Relaxed structures: Fm-3m Cs2TeCl6(110) on I-42d CuInSe2(110)

2 cells of Cs2TeCl6(110) on 3 of CuInSe2(110), with [1-10] along [1-11]; the film is strained by −3.1% and −3.5% in the plane and +3.0% along its normal. The learned potential PET-MAD placed the film on the substrate, for up to three pairs of terminations. DFT then relaxed up to 6 Å on each side of the interface, with the rest of the substrate held and the rest of the film rigid, and the same atoms of each slab alone.

The interface (60 Cl, 20 Cs, 33 Cu, 33 In, 66 Se and 10 Te atoms), relaxed in r2SCAN+rVV10:
222
Lattice="7.1032 0 0 -0.067 20.0671 0 0 0 56" pbc="T T F"
Se 2.552 0.927 7.261
Se 0.162 7.616 7.261
Se 4.876 14.305 7.261
Se 4.715 4.078 7.428
Se 2.325 10.767 7.428
Se 7.038 17.456 7.428
Cu 2.667 3.074 8.149
In 5.195 6.515 8.132
Cu 0.277 9.763 8.149
In 2.805 13.204 8.132
Cu 4.99 16.452 8.149
In 0.415 19.893 8.132
Cu 3.309 0.126 9.37
Cu 0.919 6.815 9.37
Cu 5.632 13.504 9.37
Se 1.193 4.343 9.473
Se 5.906 11.032 9.473
Se 3.516 17.721 9.473
In 5.916 3.265 9.575
In 3.526 9.954 9.575
In 1.136 16.643 9.575
Se 5.732 0.689 9.705
Se 3.342 7.378 9.705
Se 0.952 14.067 9.705
Se 2.285 0.762 11.474
Se 6.998 7.451 11.474
Se 4.608 14.14 11.474
In 2.359 3.377 11.597
Cu 4.705 6.684 11.581
In -0.031 10.066 11.597
Cu 2.314 13.372 11.581
In 4.682 16.756 11.597
Cu 7.028 20.061 11.581
Se 4.801 4.273 11.731
Se 2.411 10.962 11.731
Se 0.021 17.651 11.731
Se 5.988 0.937 13.522
Se 3.598 7.626 13.522
Se 1.207 14.315 13.522
In 3.552 0 13.645
Cu 5.908 3.345 13.645
In 1.161 6.689 13.645
Cu 3.518 10.034 13.645
In 5.875 13.378 13.645
Cu 1.128 16.723 13.645
Se 1.099 4.08 13.769
Se 5.812 10.769 13.769
Se 3.422 17.458 13.769
Se 4.65 4.08 15.568
Se 2.26 10.769 15.568
Se 6.973 17.458 15.568
In 0 0 15.691
Cu 2.357 3.345 15.691
In 4.713 6.689 15.691
Cu -0.034 10.034 15.691
In 2.323 13.378 15.691
Cu 4.68 16.723 15.691
Se 2.436 0.937 15.815
Se 0.046 7.626 15.815
Se 4.759 14.315 15.815
Se 1.241 4.282 17.613
Se 5.954 10.971 17.613
Se 3.564 17.66 17.613
Cu 3.552 0 17.737
In 5.908 3.345 17.737
Cu 1.161 6.689 17.737
In 3.518 10.034 17.737
Cu 5.875 13.378 17.737
In 1.128 16.723 17.737
Se 5.845 0.735 17.86
Se 3.455 7.424 17.86
Se 1.065 14.113 17.86
Se 2.294 0.735 19.659
Se 7.007 7.424 19.659
Se 4.617 14.113 19.659
Cu 0 0 19.782
In 2.357 3.345 19.782
Cu 4.713 6.689 19.782
In -0.034 10.034 19.782
Cu 2.323 13.378 19.782
In 4.68 16.723 19.782
Se 4.793 4.282 19.906
Se 2.403 10.971 19.906
Se 0.012 17.66 19.906
Se 5.988 0.937 21.704
Se 3.598 7.626 21.704
Se 1.207 14.315 21.704
In 3.552 0 21.828
Cu 5.908 3.345 21.828
In 1.161 6.689 21.828
Cu 3.518 10.034 21.828
In 5.875 13.378 21.828
Cu 1.128 16.723 21.828
Se 1.099 4.08 21.952
Se 5.812 10.769 21.952
Se 3.422 17.458 21.952
Se 4.62 4.067 23.708
Se 2.256 10.786 23.728
Cu 4.72 16.701 23.828
Se 7.008 17.462 23.772
In 7.091 0.019 23.89
Cu 2.335 3.326 23.883
In 4.696 6.666 23.875
Cu -0.028 10.016 23.86
In 2.339 13.387 23.856
Se 2.441 0.917 24.006
Se 0.031 7.616 24.019
Se 4.788 14.299 24.064
Se 1.157 4.342 25.713
Se 3.61 17.633 25.746
Se 5.96 11.015 25.762
In 5.858 3.362 25.909
In 3.554 10.011 25.858
Se 5.792 0.738 26.034
Se 3.37 7.431 26
Se 1.077 14.155 26.006
In 1.149 16.793 25.985
Cu 3.388 20.032 25.994
Cu 0.952 6.744 26.111
Cu 5.836 13.433 26.098
Cu 5.129 6.6 27.324
Cu 0.324 19.896 27.38
Cu 2.517 13.206 27.642
In 2.375 3.164 27.673
In 0.091 9.813 27.685
In 4.811 16.797 27.889
Se 2.456 0.664 28.019
Se 4.68 4.362 27.959
Se 2.459 10.855 28.046
Se 4.649 14.124 28.077
Se 0.029 7.349 28.222
Se 0.103 17.668 28.191
Cl 1.065 13.929 29.494
Cl 0.694 3.709 29.595
Cl 3.467 17.725 29.69
Cl 5.973 10.783 29.816
Te 5.906 13.477 30.557
Cl 3.665 3.074 30.794
Cl 5.802 15.774 31.384
Cs 2.283 0.215 31.574
Cs 2.248 6.011 31.573
Cs 1.926 10.459 31.55
Te 5.915 3.192 31.82
Cl 5.929 0.664 31.874
Cl 5.788 5.72 31.965
Cs 2.186 15.748 32.043
Cl 3.938 12.947 32.112
Cl 0.236 13.011 33.084
Cl 0.815 3.204 33.41
Cl 4.171 8.386 33.627
Cl 4.209 18.153 33.722
Cl 4.571 3.155 33.848
Cl 0.558 8.254 33.787
Cl 0.541 18.179 33.803
Cs 5.989 15.492 35.342
Cl 2.531 0.663 35.504
Cl 2.506 5.733 35.456
Te 2.46 8.273 35.53
Cl 2.417 10.819 35.542
Cs 5.971 10.876 35.461
Cs 6.112 0.681 35.566
Cs 6.066 5.694 35.569
Cl 2.438 15.631 35.593
Te 2.44 18.209 35.555
Cl 0.696 8.213 37.357
Cl 4.236 8.213 37.357
Cl 0.662 18.247 37.357
Cl 4.202 18.246 37.357
Cl 0.701 3.194 37.476
Cl 4.265 3.195 37.477
Cl 0.667 13.228 37.476
Cl 4.232 13.229 37.477
Cl 6.037 0.649 39.308
Cs 2.49 0.659 39.308
Te 6.035 3.196 39.308
Cs 2.475 5.732 39.307
Cl 6.031 5.742 39.305
Cs 2.457 10.692 39.308
Cl 6.004 10.683 39.308
Te 6.001 13.229 39.308
Cs 2.442 15.765 39.307
Cl 5.997 15.775 39.305
Cl 0.701 3.196 41.139
Cl 4.264 3.197 41.139
Cl 0.667 13.23 41.139
Cl 4.231 13.23 41.139
Cl 0.697 8.212 41.259
Cl 4.235 8.211 41.258
Cl 0.663 18.246 41.259
Cl 4.202 18.245 41.258
Cl 2.496 0.725 43.087
Cs 6.044 0.715 43.089
Cl 2.469 5.666 43.09
Cs 6.025 5.676 43.09
Te 2.466 8.212 43.09
Cs 6.01 10.749 43.089
Cl 2.462 10.758 43.087
Cl 2.435 15.7 43.09
Cs 5.992 15.709 43.09
Te 2.433 18.246 43.09
Cl 0.692 8.212 44.94
Cl 4.237 8.214 44.945
Cl 0.658 18.245 44.94
Cl 4.204 18.248 44.945
Cl 0.693 3.189 45.064
Cl 4.277 3.19 45.065
Cl 0.659 13.222 45.064
Cl 4.244 13.223 45.065
Cs 2.49 0.735 46.783
Cs 2.483 5.653 46.77
Cs 2.456 10.768 46.783
Cs 2.449 15.687 46.77
Cl 6.036 0.635 46.934
Cl 6.031 5.753 46.919
Cl 6.003 10.668 46.934
Cl 5.997 15.786 46.919
Te 6.036 3.195 46.979
Te 6.003 13.229 46.979
Cl 0.754 3.2 48.7
Cl 4.214 3.199 48.699
Cl 0.721 13.233 48.7
Cl 4.181 13.232 48.699

The strained slab of Fm-3m Cs2TeCl6(110) alone (60 Cl, 20 Cs and 10 Te atoms), relaxed in r2SCAN+rVV10:
90
Lattice="7.1032 0 0 -0.067 20.0671 0 0 0 32" pbc="T T F"
Cl 0.75 3.205 6.619
Cl 4.213 3.203 6.619
Cl 0.716 13.239 6.619
Cl 4.179 13.237 6.619
Te 6.033 3.201 8.327
Te 5.999 13.234 8.327
Cl 6.036 0.644 8.387
Cl 6.03 5.757 8.397
Cl 6.002 10.677 8.387
Cl 5.996 15.791 8.397
Cs 2.485 0.726 8.551
Cs 2.479 5.674 8.56
Cs 2.451 10.76 8.551
Cs 2.446 15.708 8.56
Cl 0.706 3.198 10.242
Cl 4.257 3.197 10.242
Cl 0.672 13.232 10.242
Cl 4.223 13.23 10.242
Cl 0.677 8.218 10.402
Cl 4.25 8.22 10.402
Cl 0.643 18.251 10.402
Cl 4.217 18.254 10.402
Cl 2.492 0.727 12.246
Cs 6.043 0.772 12.192
Cs 6.022 5.628 12.192
Cl 2.469 5.673 12.245
Te 2.463 8.218 12.243
Cl 2.459 10.76 12.246
Cs 6.009 10.806 12.192
Cl 2.435 15.707 12.245
Cs 5.988 15.661 12.192
Te 2.43 18.251 12.243
Cl 0.693 8.218 14.058
Cl 4.233 8.217 14.059
Cl 0.659 18.251 14.058
Cl 4.199 18.251 14.059
Cl 0.698 3.199 14.178
Cl 4.262 3.2 14.178
Cl 0.664 13.232 14.178
Cl 4.229 13.233 14.178
Cs 2.488 0.663 16.009
Cl 6.035 0.654 16.01
Te 6.032 3.2 16.01
Cs 2.472 5.736 16.009
Cl 6.028 5.746 16.007
Cs 2.454 10.697 16.009
Cl 6.001 10.687 16.01
Te 5.998 13.233 16.01
Cs 2.439 15.77 16.009
Cl 5.995 15.779 16.007
Cl 0.698 3.2 17.841
Cl 4.261 3.201 17.84
Cl 0.665 13.234 17.841
Cl 4.228 13.235 17.84
Cl 0.694 8.216 17.96
Cl 4.232 8.216 17.96
Cl 0.661 18.25 17.96
Cl 4.199 18.249 17.96
Cl 2.493 0.729 19.789
Cs 6.041 0.72 19.791
Cl 2.466 5.67 19.792
Cs 6.023 5.68 19.792
Te 2.463 8.217 19.792
Cl 2.46 10.763 19.789
Cs 6.007 10.753 19.791
Cl 2.433 15.704 19.792
Cs 5.989 15.713 19.792
Te 2.43 18.25 19.792
Cl 0.689 8.216 21.642
Cl 4.234 8.219 21.647
Cl 0.655 18.25 21.642
Cl 4.201 18.252 21.647
Cl 0.69 3.193 21.766
Cl 4.274 3.194 21.767
Cl 0.656 13.226 21.766
Cl 4.241 13.228 21.767
Cs 2.487 0.739 23.485
Cs 2.48 5.658 23.472
Cs 2.453 10.773 23.485
Cs 2.446 15.691 23.472
Cl 6.033 0.639 23.636
Cl 6.028 5.757 23.62
Cl 6 10.673 23.636
Cl 5.994 15.791 23.62
Te 6.034 3.2 23.68
Te 6 13.233 23.68
Cl 0.751 3.204 25.402
Cl 4.211 3.203 25.4
Cl 0.718 13.238 25.402
Cl 4.178 13.237 25.4
